Relaxed structures from a DFT study of Ruddlesden-Popper Sr2TiO4 with 2 Sn for Ti in 4 formula units; lowest arrangement found, stress-free

They can include metastable forms, forms that only their symmetry keeps from distorting, and reference structures, such as a clean host or a free molecule. Many lattices were held, and may come from another functional. Learned potentials proposed many of the starting structures, and made any amorphous part.

A crystal, started in the Ruddlesden–Popper n = 1 structure (SnSr4TiO8), loosely relaxed in PBEsol with the lattice free:
{"group": "P4/mbm", "cell": {"a": 5.557, "c": 12.719}, "sites": [["O", "4e", 0, 0, 0.3339], ["O", "4f", 0, 0.5, 0.1541], ["O", "4g", 0.2499, 0.7499, 0], ["O", "4h", 0.1946, 0.3054, 0.5], ["Sn", "2b", 0, 0, 0.5], ["Sr", "4e", 0, 0, 0.1412], ["Sr", "4f", 0, 0.5, 0.3454], ["Ti", "2d", 0, 0.5, 0]]}

A crystal, started in the Ruddlesden–Popper n = 1 structure (SnSr4TiO8), relaxed in PBEsol with the lattice free:
{"group": "P2_1/c", "cell": {"a": 5.62, "b": 5.618, "c": 12.468, "beta": 90.0}, "sites": [["O", "4e", 0.0249, 0.0237, 0.8415], ["O", "4e", 0.2431, 0.7438, 0.5004], ["O", "4e", 0.2438, 0.2434, 0.015], ["O", "4e", 0.4759, 0.0233, 0.3356], ["Sn", "2d", 0.5, 0, 0.5], ["Sr", "4e", 0.006, 0.0083, 0.3531], ["Sr", "4e", 0.4906, 0.0065, 0.8551], ["Ti", "2a", 0, 0, 0]]}

A crystal, started in the Ruddlesden–Popper n = 1 structure (SnSr4TiO8), relaxed in r2SCAN+rVV10 with the lattice free:
{"group": "Cmmm", "cell": {"a": 5.595, "b": 12.589, "c": 5.594}, "sites": [["O", "4i", 0, 0.3364, 0], ["O", "4j", 0, 0.1584, 0.5], ["O", "8o", 0.244, 0, 0.256], ["Sn", "2b", 0, 0.5, 0], ["Sr", "4i", 0, 0.1452, 0], ["Sr", "4j", 0, 0.353, 0.5], ["Ti", "2d", 0, 0, 0.5]]}

A crystal, started in the Ruddlesden–Popper n = 1 structure (SnSr4TiO8), relaxed in LDA with the lattice free:
{"group": "P2_1/c", "cell": {"a": 5.561, "b": 5.558, "c": 12.358, "beta": 90.01}, "sites": [["O", "4e", 0.0242, 0.0226, 0.8412], ["O", "4e", 0.2432, 0.7438, 0.5005], ["O", "4e", 0.2437, 0.2434, 0.0144], ["O", "4e", 0.4765, 0.0222, 0.3353], ["Sn", "2d", 0.5, 0, 0.5], ["Sr", "4e", 0.0056, 0.0076, 0.353], ["Sr", "4e", 0.4912, 0.0061, 0.8551], ["Ti", "2a", 0, 0, 0]]}
